Relaxed structures from a DFT study of these cases:
- an O vacancy with added H near the interface of amorphous Al2O3 on amorphous In3GaZn2O8
- an O vacancy near the interface of amorphous Al2O3 on amorphous In3GaZn2O8

They can include metastable forms and reference structures, such as a clean host or a free molecule. Learned potentials proposed many of the starting structures, and made any amorphous part.

A periodic cell (Al52Ga10HIn30O157Zn20, charge +3), relaxed in r2SCAN:
270
Lattice="11 0 0 0 11 0 0 0 26.1985" pbc="T T T"
In 8.309 3.541 0.179
O 0.281 7.604 0.326
O 0.057 10.458 0.456
O 5.748 6.96 0.576
In 2.58 3.702 0.665
Zn 3.647 0.332 0.76
O 9.164 5.2 0.956
O 5.947 3.103 1.144
Ga 5.756 5.072 1.06
In 3.726 7.413 1.101
In 9.749 9.002 1.214
Zn 7.696 0.785 1.419
O 3.873 5.183 1.421
In 0.026 5.911 1.534
O 9.052 2.245 1.66
Zn 10.987 2.263 1.678
O 3.228 9.593 1.672
Zn 1.362 10.094 1.833
O 3.274 2.004 1.911
O 0.957 3.952 2.154
O 6.05 0.13 2.308
O 9.386 7.407 2.497
O 8.836 10.507 2.51
O 0.862 0.827 2.733
Zn 8.367 5.687 2.692
In 5.31 2.033 2.814
O 6.452 5.544 2.805
O 3.94 7.266 3.127
Zn 4.239 5.16 3.44
Ga 2.385 1.558 3.53
O 0.663 6.514 3.517
O 0.237 9.382 3.508
Zn 8.859 2.795 3.559
In 4.24 9.423 3.574
Ga 10.208 10.959 3.742
O 7.185 1.96 3.92
O 9.487 4.556 3.965
Ga 10.215 7.657 4.145
O 3.714 0.417 4.203
O 4.73 3.465 4.191
O 6.13 8.901 4.165
In 7.227 10.667 4.184
In 0.705 4.408 4.297
Zn 2.368 7.09 4.343
O 10.037 1.578 4.563
In 6.475 6.895 4.635
O 2.711 5.257 4.776
O 1.815 2.606 4.91
O 8.565 7.155 5.086
O 2.952 8.733 5.189
Zn 1.178 9.476 5.316
O 9.031 10.227 5.374
In 6.334 2.903 5.613
O 6.895 5.013 5.682
O 10.907 8.065 5.858
O 6.425 0.479 5.994
Zn 4.374 0.519 6.054
In 9.009 4.988 6.086
In 3.166 3.93 6.25
O 0.164 4.89 6.241
O 5.1 6.883 6.223
In 9.197 1.103 6.467
Zn 1.219 1.601 6.562
O 4.549 2.386 6.609
O 8.142 2.979 6.734
O 1.142 10.663 6.791
In 8.977 8.409 6.885
Zn 0.446 6.563 7.114
In 3.922 8.265 7.128
Zn 5.885 5.49 7.325
O 10.636 2.112 7.463
O 4.331 10.303 7.574
O 9.448 6.407 7.673
O 2.161 2.837 7.753
O 1.837 7.778 7.837
O 7.201 8.73 7.9
In 6.472 10.762 8.021
O 4.196 4.726 8.072
Ga 0.979 9.492 8.189
O 8.421 0.534 8.347
In 4.034 2.543 8.715
O 10.221 9.126 8.723
In 7.8 2.796 8.85
O 5.989 1.717 8.91
O 6.859 4.851 8.905
In 0.404 3.028 9.13
O 4.42 8.035 9.214
Zn 8.681 5.601 9.274
O 9.46 3.849 9.711
Zn 2.305 7.531 9.811
O 1.856 9.655 9.805
In 6.601 8.146 9.863
In 4.002 10.104 9.876
O 3.313 1.061 9.99
In 4.836 5.225 10.061
O 6.135 10.186 10.145
In 9.279 0.101 10.191
O 10.909 1.312 10.321
Ga 10.186 8.065 10.314
O 1.872 3.773 10.382
O 8.529 7.22 10.387
O 0.554 6.914 10.577
Zn 1.553 0.44 10.658
O 4.652 3.266 10.717
Zn 5.975 1.663 10.929
O 7.973 1.685 10.857
O 3.227 6.344 11.05
O 6.036 6.523 11.144
O 9.887 9.526 11.488
Ga 3.019 2.799 11.58
In 1.442 5.348 11.833
In 9.209 2.991 11.87
O 3.741 9.555 12.003
Zn 7.879 6.424 12.139
O 2.112 1.341 12.304
In 4.505 7.501 12.304
O 10.85 4.035 12.386
O 7.928 4.559 12.579
O 5.32 1.255 12.681
O 6.25 8.596 12.686
O 2.909 4.132 12.849
Zn 5.52 10.37 12.815
O 10.008 1.425 13.274
Ga 9.926 8.991 13.282
O 8.712 7.592 13.487
Ga 0.828 1.483 13.57
In 2.466 9.498 13.648
O 0.628 8.427 13.748
O 0.907 5.708 14.005
O 3.404 7.558 14.014
Al 10.94 4.276 14.109
Ga 5.881 2.096 14.192
O 5.669 3.941 14.259
Al 7.524 4.257 14.274
Zn 3.843 4.561 14.363
O 7.693 2.451 14.456
O 1.348 0.016 14.565
In 7.134 8.526 14.578
O 0.897 2.93 14.715
O 6.339 10.47 14.676
O 9.399 9.958 14.801
O 9.427 4.551 14.977
Al 0.752 7.123 14.954
In 9.127 1.109 15.195
O 7.268 5.745 15.356
O 3.043 9.412 15.749
O 5.225 1.6 15.912
O 4.034 5.797 15.932
Al 8.971 5.994 15.937
O 10.204 7.285 15.864
Al 3.628 7.665 15.852
O 5.593 7.717 15.962
Al 6.125 0.092 16.279
O 2.971 3.558 16.307
O 1.911 6.908 16.25
Al 9.752 8.993 16.285
Al 1.802 10.579 16.255
Al 5.76 5.887 16.389
Al 1.185 2.69 16.451
O 8.066 8.509 16.62
O 10.357 2.112 16.702
Al 2.387 5.228 16.742
O 7.805 0.437 16.794
O 1.972 1.194 16.926
Al 4.521 2.897 16.931
O 0.266 9.773 16.922
O 0.633 4.321 17.134
O 5.715 4.209 17.232
O 5.481 9.892 17.415
Al 9.755 3.599 17.468
O 8.878 5.182 17.521
Al 6.525 8.319 17.481
O 8.021 2.915 17.89
O 6.619 6.442 17.965
O 3.849 7.774 17.952
Al 7.252 4.5 18.096
O 2.578 10.306 18.247
Al 7.905 1.247 18.349
O 4.174 2.032 18.42
Al 4.071 9.446 18.358
O 2.532 5.35 18.521
Al 0.802 9.67 18.642
Al 2.5 1.183 18.715
O 1.422 2.627 18.973
Al 2.651 7.019 18.985
Al 1.056 4.421 19.091
O 1.27 8.053 19.15
O 6.466 0.618 19.207
O 6.811 8.591 19.25
O 10.144 3.537 19.298
O 10.112 9.133 19.259
O 9.306 0.926 19.405
O 10.964 5.797 19.471
O 0.772 0.247 19.572
Al 10.862 1.896 19.601
Al 7.165 6.862 19.683
Al 5.04 1.561 19.899
O 7.463 4.808 19.872
Al 10.626 7.492 19.898
Al 9.379 5.113 20.036
O 8.87 6.884 20.128
O 4.533 9.409 20.19
Al 6.39 10.035 20.288
Al 9.467 10.386 20.268
O 3.343 0.938 20.43
O 3.157 6.968 20.735
O 5.764 6.406 20.775
O 5.856 2.871 20.858
O 1.701 4.45 21.002
O 7.972 10.236 21.111
Al 6.034 4.658 21.185
Al 4.797 7.833 21.308
Al 0.989 0.188 21.417
O 5.564 0.398 21.447
O 0.39 1.898 21.368
O 2.139 9.83 21.533
Al 3.825 10.571 21.508
O 0.274 7.406 21.594
O 10.468 10.366 21.704
O 9.69 4.822 21.819
Al 2.878 5.53 21.752
O 6.193 8.725 21.98
Al 1.344 3.119 22.107
O 4.266 4.52 22.148
Al 6.376 1.809 22.213
Al 1.885 8.108 22.16
Al 0.101 5.823 22.56
Al 7.606 9.446 22.629
O 7.068 4.63 22.681
O 3.685 8.26 22.709
O 8.089 2.085 22.751
Al 8.662 3.822 22.866
O 2.692 2.38 23.046
O 1.908 6.357 23.066
O 0.631 4.129 23.325
O 9.107 8.871 23.397
Al 10.536 10.021 23.401
O 3.946 10.851 23.363
O 1.016 0.293 23.488
Al 4.077 3.392 23.524
O 5.541 2.396 23.656
O 7.025 10.773 23.746
O 0.912 8.735 23.893
Al 2.631 0.839 23.966
Al 6.466 5.494 24.096
O 4.916 6.166 24.053
Al 8.239 1.021 24.224
O 10.484 6.494 24.171
Al 4.168 7.669 24.27
O 7.498 6.857 24.411
H 1.548 9.275 24.387
Al 5.36 10.597 24.434
O 9.792 0.288 24.502
O 9.308 3.822 24.513
Al 9.11 7.535 24.561
Al 0.038 3.968 24.938
Al 1.117 6.911 25.043
O 5.395 8.88 24.96
O 3.947 3.335 25.303
Al 0.395 0.694 25.413
O 2.827 7.531 25.431
O 6.538 4.432 25.502
O 2.224 0.656 25.64
O 7.474 1.718 25.644
Al 5.644 2.482 25.59
O 5.074 0.731 25.735
Al 6.721 7.888 25.693
O 1.113 5.133 25.825
O 0.311 2.456 25.853
O 8.368 8.479 25.972

A periodic cell (Al52Ga10HIn30O157Zn20, charge +3), relaxed in r2SCAN:
270
Lattice="11 0 0 0 11 0 0 0 26.1985" pbc="T T T"
In 8.35 3.612 0.163
O 0.467 10.068 0.19
O 0.235 7.564 0.439
Zn 3.675 0.32 0.744
In 2.648 3.682 0.661
O 5.841 7.034 0.674
O 9.178 5.285 0.981
O 5.972 3.123 1.131
Ga 5.792 5.096 1.068
In 3.837 7.444 1.134
Zn 7.742 0.836 1.347
In 9.709 8.915 1.273
O 3.9 5.222 1.397
In 0.137 5.73 1.478
Zn 10.982 2.266 1.65
O 9.047 2.339 1.674
O 3.266 9.617 1.731
O 3.313 1.992 1.905
Zn 1.404 10.072 2.006
O 6.147 0.161 2.294
O 1.012 3.853 2.263
O 8.997 10.592 2.305
O 0.871 0.822 2.673
Zn 8.37 5.703 2.709
O 9.158 7.517 2.653
In 5.351 2.048 2.792
O 6.446 5.519 2.837
O 3.902 7.244 3.166
Zn 4.22 5.152 3.448
Ga 2.391 1.581 3.513
O 0.578 6.493 3.477
O 0.24 9.39 3.521
Zn 8.844 2.818 3.571
In 4.194 9.386 3.665
Ga 10.187 10.975 3.726
O 7.185 1.973 3.96
O 9.457 4.573 4.008
O 3.677 0.393 4.216
O 4.7 3.444 4.173
Ga 10.145 7.614 4.193
O 6.115 8.894 4.158
In 7.179 10.687 4.175
In 0.663 4.362 4.335
Zn 2.286 7.061 4.326
O 10.071 1.611 4.539
In 6.465 6.884 4.649
O 2.67 5.241 4.778
O 1.814 2.57 4.931
O 8.523 7.113 5.208
O 2.886 8.683 5.223
O 9.008 10.271 5.244
Zn 1.129 9.464 5.347
In 6.298 2.904 5.628
O 6.856 4.994 5.706
O 10.859 8.052 5.879
O 6.379 0.458 5.994
Zn 4.337 0.521 6.066
In 8.977 4.968 6.128
O 5.094 6.893 6.241
In 3.129 3.933 6.269
O 0.147 4.879 6.268
In 9.191 1.108 6.434
Zn 1.21 1.58 6.576
O 4.518 2.388 6.612
O 8.121 2.963 6.739
O 1.093 10.646 6.819
In 8.953 8.332 6.977
Zn 0.437 6.539 7.151
In 3.894 8.242 7.158
Zn 5.862 5.489 7.346
O 10.617 2.116 7.451
O 4.299 10.287 7.577
O 9.459 6.359 7.737
O 2.142 2.823 7.767
O 1.813 7.761 7.861
O 7.184 8.714 7.954
In 6.451 10.746 8.016
O 4.171 4.726 8.082
Ga 0.959 9.475 8.216
O 8.416 0.5 8.307
In 4.019 2.536 8.722
O 10.201 9.098 8.745
O 5.976 1.703 8.894
In 7.791 2.773 8.852
O 6.842 4.826 8.917
In 0.388 3.011 9.136
O 4.406 8.034 9.244
Zn 8.654 5.569 9.329
O 9.445 3.819 9.728
Zn 2.293 7.516 9.841
O 1.835 9.636 9.827
In 6.587 8.163 9.941
In 3.982 10.098 9.882
O 3.291 1.05 9.99
In 4.828 5.202 10.079
In 9.268 0.072 10.162
O 6.116 10.21 10.15
O 10.896 1.283 10.301
Ga 10.176 8.038 10.345
O 1.863 3.744 10.39
O 8.514 7.206 10.41
O 0.543 6.886 10.59
Zn 1.535 0.423 10.674
O 4.649 3.24 10.715
O 7.969 1.653 10.842
Zn 5.971 1.616 10.917
O 3.219 6.319 11.061
O 6.028 6.493 11.166
O 9.872 9.516 11.487
Ga 3.019 2.767 11.583
In 1.436 5.313 11.844
In 9.199 2.952 11.885
O 3.736 9.542 11.999
Zn 7.878 6.395 12.16
O 2.107 1.314 12.312
In 4.5 7.485 12.31
O 10.841 4.004 12.401
O 7.931 4.535 12.583
O 6.256 8.6 12.645
O 5.303 1.249 12.675
O 2.91 4.101 12.85
Zn 5.501 10.365 12.815
O 10.006 1.4 13.271
Ga 9.921 8.989 13.283
O 8.704 7.585 13.484
Ga 0.826 1.468 13.582
In 2.453 9.488 13.635
O 0.622 8.401 13.711
O 0.906 5.681 14.006
O 3.395 7.552 14.004
Al 10.936 4.25 14.126
Ga 5.88 2.083 14.185
O 5.673 3.926 14.254
Al 7.524 4.238 14.28
O 7.698 2.429 14.437
Zn 3.844 4.531 14.364
In 7.131 8.524 14.563
O 1.309 10.979 14.554
O 0.89 2.904 14.732
O 6.33 10.461 14.663
O 9.395 9.948 14.8
Al 0.747 7.112 14.931
O 9.422 4.529 14.994
In 9.139 1.103 15.201
O 7.268 5.73 15.351
O 3.054 9.416 15.72
O 10.203 7.277 15.842
Al 3.628 7.664 15.844
O 5.229 1.599 15.909
O 4.034 5.793 15.906
Al 8.966 5.994 15.935
O 5.606 7.708 15.936
O 1.907 6.915 16.222
Al 1.799 10.56 16.24
Al 6.127 0.09 16.268
O 2.972 3.554 16.288
Al 9.754 8.98 16.283
Al 5.755 5.878 16.38
Al 1.192 2.679 16.482
O 8.07 8.491 16.611
O 10.361 2.102 16.717
Al 2.369 5.227 16.695
O 7.808 0.432 16.778
O 2.004 1.174 16.883
Al 4.519 2.899 16.928
O 0.269 9.752 16.917
O 0.616 4.342 17.091
O 5.716 4.209 17.231
Al 9.762 3.619 17.439
O 5.489 9.886 17.395
O 8.885 5.203 17.525
Al 6.524 8.309 17.466
O 8.027 2.929 17.85
O 3.846 7.785 17.87
O 6.611 6.437 17.968
Al 7.258 4.508 18.097
O 2.574 10.295 18.221
Al 7.902 1.266 18.323
Al 4.068 9.445 18.319
O 4.165 2.043 18.42
O 2.53 5.347 18.458
Al 0.813 9.654 18.639
Al 2.501 1.168 18.686
O 1.405 2.617 18.852
Al 2.681 7.011 18.933
Al 1.086 4.418 19.074
O 6.451 0.648 19.168
O 1.298 8.042 19.162
O 6.805 8.595 19.232
O 10.154 3.55 19.272
O 10.13 9.133 19.262
O 9.306 0.937 19.368
O 0.776 0.248 19.543
Al 10.863 1.901 19.546
O 0.022 5.79 19.542
Al 7.193 6.874 19.676
Al 5.031 1.582 19.906
O 7.491 4.791 19.875
Al 10.648 7.498 19.921
Al 9.408 5.112 20.038
O 8.897 6.878 20.082
O 4.516 9.427 20.14
Al 6.365 10.06 20.233
Al 9.464 10.402 20.236
O 3.32 0.938 20.417
O 3.366 6.873 20.567
O 5.884 6.438 20.848
O 5.864 2.886 20.876
O 1.835 4.364 20.906
O 7.95 10.26 21.048
Al 6.088 4.675 21.203
O 0.422 1.934 21.302
Al 4.789 7.83 21.259
Al 0.987 0.223 21.394
O 5.554 0.422 21.408
Al 3.81 10.555 21.482
Al 2.941 5.539 21.634
O 0.171 7.485 21.645
O 2.108 9.849 21.574
O 10.44 10.448 21.688
O 9.716 4.841 21.831
O 6.125 8.801 21.961
Al 1.403 3.122 22.063
Al 6.409 1.796 22.21
O 4.348 4.601 22.201
Al 1.751 8.169 22.355
Al 0.164 5.837 22.552
Al 7.553 9.509 22.569
O 8.13 2.106 22.741
O 7.08 4.66 22.733
O 3.645 8.236 22.666
O 1.917 6.342 22.834
Al 8.68 3.852 22.879
O 2.76 2.4 23.003
O 0.675 4.105 23.306
O 9.035 8.887 23.299
Al 10.506 9.994 23.35
O 3.981 10.85 23.338
O 1.014 0.411 23.463
Al 4.12 3.411 23.514
O 5.579 2.395 23.657
O 7.04 10.854 23.693
Al 2.671 0.856 23.902
O 0.793 8.827 23.898
Al 6.384 5.545 24.106
Al 8.303 1.045 24.219
O 10.318 6.436 24.159
O 4.84 6.251 24.285
Al 4.14 7.8 24.271
O 7.419 6.919 24.371
Al 5.393 10.655 24.415
O 9.363 3.771 24.512
Al 9.008 7.602 24.472
O 9.8 0.185 24.551
Al 0.105 3.752 24.906
H 10.927 6.32 24.912
O 5.441 8.947 24.939
Al 0.496 0.592 25.301
O 4.009 3.349 25.293
O 6.576 4.503 25.522
O 2.315 0.712 25.59
O 7.527 1.753 25.635
Al 5.68 2.489 25.582
O 2.885 8.008 25.552
Al 1.209 8.583 25.586
Al 6.713 7.934 25.691
O 5.132 0.742 25.755
O 0.204 2.249 25.85
O 8.393 8.504 25.932
O 1.05 4.82 25.952

A periodic cell (Al52Ga10HIn30O157Zn20, charge +1), relaxed in r2SCAN:
270
Lattice="11 0 0 0 11 0 0 0 26.1985" pbc="T T T"
O 7.46 9.601 0.186
In 8.212 3.562 0.315
O 5.574 7.158 0.503
In 2.639 3.762 0.677
O 1.239 7.666 0.695
Zn 3.513 0.346 0.815
In 9.395 8.9 0.802
O 10.823 10.507 0.875
O 9.343 5.135 1.005
Ga 5.776 5.307 1.006
O 6.022 3.234 1.076
In 3.519 7.458 1.12
Zn 7.189 0.087 1.326
O 3.909 5.24 1.418
In 0.116 6.116 1.541
O 9.119 2.263 1.678
Zn 1.231 9.429 1.711
O 3.174 9.611 1.684
Zn 10.928 2.773 1.781
O 3.307 2.08 1.906
O 1.122 4.243 2.156
O 9.499 7.476 2.403
O 5.653 0.125 2.495
O 0.819 1.171 2.531
O 8.634 10.459 2.583
O 6.575 5.684 2.702
Zn 8.503 5.715 2.719
In 5.349 2.186 2.752
Ga 10.308 0.145 3.078
O 3.936 7.305 3.154
Zn 4.185 5.255 3.441
Ga 2.315 1.626 3.491
O 0.246 9.523 3.517
Zn 8.855 2.698 3.58
O 0.647 6.642 3.615
In 4.26 9.548 3.552
O 7.129 1.961 3.906
O 9.528 4.48 3.982
Ga 10.202 7.847 4.127
O 4.747 3.575 4.159
O 6.124 8.94 4.187
O 3.393 0.384 4.322
In 0.719 4.554 4.33
In 7.283 10.685 4.299
Zn 2.372 7.205 4.388
O 9.93 1.316 4.477
In 6.472 6.931 4.587
O 2.712 5.362 4.841
O 1.767 2.713 4.88
O 8.586 7.147 5
O 2.96 8.815 5.24
Zn 1.173 9.637 5.274
In 6.311 2.893 5.615
O 6.891 5.025 5.659
O 8.736 10.119 5.752
O 10.88 8.191 5.88
O 6.265 0.522 5.985
Zn 4.255 0.548 6.059
In 9.002 4.977 6.062
In 3.138 3.994 6.267
O 0.159 4.938 6.293
O 5.165 6.952 6.259
In 9.285 1.011 6.459
Zn 1.225 1.656 6.509
O 4.495 2.438 6.582
O 8.153 2.936 6.679
O 1.091 10.73 6.832
In 8.892 8.393 6.929
Zn 0.415 6.655 7.051
In 3.928 8.304 7.139
Zn 5.9 5.513 7.311
O 10.63 2.18 7.4
O 4.295 10.347 7.627
O 9.387 6.425 7.654
O 2.151 2.859 7.754
O 1.825 7.805 7.85
In 6.464 10.773 7.987
O 4.197 4.76 8.077
O 7.158 8.743 8.062
Ga 0.95 9.503 8.177
O 8.409 0.582 8.364
In 4.034 2.561 8.699
In 7.822 2.768 8.801
O 10.201 9.147 8.779
O 5.981 1.73 8.873
O 6.855 4.824 8.889
In 0.398 3.043 9.098
Zn 8.647 5.608 9.26
O 4.382 8.077 9.267
O 9.454 3.854 9.69
Zn 2.325 7.533 9.807
O 1.824 9.69 9.805
In 3.96 10.145 9.876
O 3.274 1.118 10.019
In 6.582 8.221 10.012
In 4.868 5.207 10.058
In 9.273 0.062 10.171
O 6.081 10.282 10.212
O 10.863 1.34 10.312
Ga 10.197 8.05 10.335
O 1.87 3.739 10.38
O 8.54 7.204 10.419
O 0.579 6.916 10.599
Zn 1.498 0.447 10.657
O 4.673 3.252 10.707
Zn 5.988 1.616 10.899
O 7.975 1.654 10.862
O 3.239 6.312 11.045
O 6.047 6.491 11.171
O 9.885 9.514 11.513
Ga 3.034 2.734 11.551
In 9.246 2.942 11.829
In 1.467 5.307 11.82
O 3.727 9.538 12.014
Zn 7.914 6.355 12.134
O 2.098 1.291 12.312
In 4.495 7.482 12.297
O 10.859 4.006 12.375
O 7.958 4.502 12.584
O 6.27 8.6 12.614
O 5.301 1.253 12.675
O 2.926 4.07 12.837
Zn 5.52 10.368 12.761
O 10.023 1.398 13.291
Ga 9.937 8.955 13.291
O 8.711 7.557 13.486
Ga 0.84 1.438 13.597
In 2.477 9.482 13.672
O 0.642 8.399 13.752
O 0.909 5.679 13.972
O 3.425 7.529 14.018
Al 10.959 4.237 14.097
Ga 5.872 2.059 14.2
O 5.68 3.904 14.253
Al 7.535 4.197 14.27
Zn 3.845 4.499 14.363
O 7.688 2.397 14.473
In 7.131 8.499 14.546
O 6.337 10.438 14.646
O 1.362 10.988 14.614
O 0.945 2.91 14.702
O 9.417 9.915 14.81
Al 0.771 7.081 14.942
O 9.457 4.494 14.99
In 9.131 1.059 15.199
O 7.286 5.68 15.348
O 3.061 9.371 15.752
O 5.224 1.554 15.927
O 4.055 5.749 15.929
Al 8.981 5.951 15.934
O 10.223 7.232 15.853
Al 3.643 7.621 15.864
O 5.621 7.658 15.931
O 1.931 6.855 16.223
Al 6.132 0.043 16.264
O 3.001 3.516 16.322
Al 9.774 8.941 16.29
Al 1.829 10.534 16.311
Al 1.226 2.651 16.436
Al 5.78 5.827 16.383
O 8.084 8.44 16.593
O 10.395 2.062 16.66
O 7.812 0.365 16.785
Al 2.42 5.197 16.756
O 0.286 9.703 16.945
O 1.999 1.167 16.956
Al 4.525 2.83 16.985
O 0.665 4.279 17.111
O 5.722 4.151 17.238
Al 9.753 3.536 17.408
O 5.492 9.83 17.368
O 8.886 5.124 17.508
Al 6.537 8.275 17.456
O 8.031 2.84 17.807
O 3.88 7.72 17.931
O 6.64 6.381 17.955
Al 7.269 4.419 18.087
O 2.582 10.247 18.215
Al 7.89 1.187 18.345
Al 4.092 9.403 18.352
O 4.18 1.992 18.491
O 2.547 5.306 18.537
Al 0.853 9.586 18.676
Al 2.498 1.137 18.771
O 1.45 2.612 19.008
Al 1.048 4.378 19.031
Al 2.776 6.955 19.08
O 6.448 0.593 19.197
O 10.145 3.47 19.218
O 1.339 7.949 19.151
O 6.851 8.559 19.208
O 10.161 9.062 19.281
O 9.312 0.86 19.366
O 10.961 5.72 19.435
O 0.781 0.223 19.527
Al 10.859 1.851 19.572
Al 7.199 6.853 19.647
O 7.524 4.64 19.857
Al 10.665 7.412 19.875
Al 5.028 1.479 19.994
Al 9.38 5.019 19.989
O 8.89 6.799 20.088
O 4.541 9.459 20.094
Al 6.332 9.961 20.274
Al 9.459 10.325 20.261
O 3.295 0.874 20.491
O 5.926 6.291 20.775
O 3.388 6.773 20.767
O 5.901 2.791 20.975
O 1.599 4.495 21.141
O 7.938 10.236 21.061
Al 6.179 4.569 21.219
O 0.347 1.879 21.326
Al 0.959 0.146 21.39
O 2.025 9.716 21.384
O 5.545 0.329 21.454
Al 3.748 10.378 21.508
O 0.288 7.295 21.557
Al 4.938 7.505 21.643
O 9.724 4.682 21.749
O 10.419 10.322 21.71
Al 2.898 5.479 21.84
O 6.218 8.718 21.936
Al 1.286 3.051 22.155
Al 6.448 1.645 22.291
O 4.267 4.465 22.267
Al 1.723 8.174 22.32
Al 0.183 5.67 22.404
O 3.612 8.434 22.606
Al 7.577 9.535 22.617
O 8.163 2.097 22.805
O 7.162 4.729 22.763
Al 8.697 3.809 22.902
O 2.614 2.35 23.132
O 1.897 6.347 23.114
O 1.049 0.209 23.235
O 0.57 4.064 23.375
O 5.207 6.648 23.395
O 3.881 10.916 23.361
Al 4.07 3.258 23.524
O 9.049 9.067 23.473
Al 10.658 10.036 23.458
O 6.994 10.952 23.646
O 5.535 2.282 23.691
O 10.129 6.355 23.916
O 0.787 8.571 23.946
Al 2.479 0.752 23.976
Al 6.581 5.803 24.073
Al 4.25 7.908 24.135
Al 8.32 1.042 24.297
H 9.666 5.563 24.298
Al 5.313 10.818 24.404
O 9.925 0.366 24.648
O 9.302 3.963 24.592
Al 9.216 7.741 24.601
O 7.513 7.218 24.69
O 5.302 9.111 24.85
Al 0.061 3.991 25.018
Al 1.4 7.075 25.005
O 3.983 3.39 25.298
O 3.115 7.359 25.272
O 6.527 4.759 25.492
O 7.439 1.829 25.582
Al 5.644 2.492 25.603
O 2.044 0.526 25.651
O 1.007 5.34 25.726
O 5.018 0.79 25.836
Al 6.534 8.278 25.815
Al 0.277 0.741 25.882
O 0.412 2.562 25.982
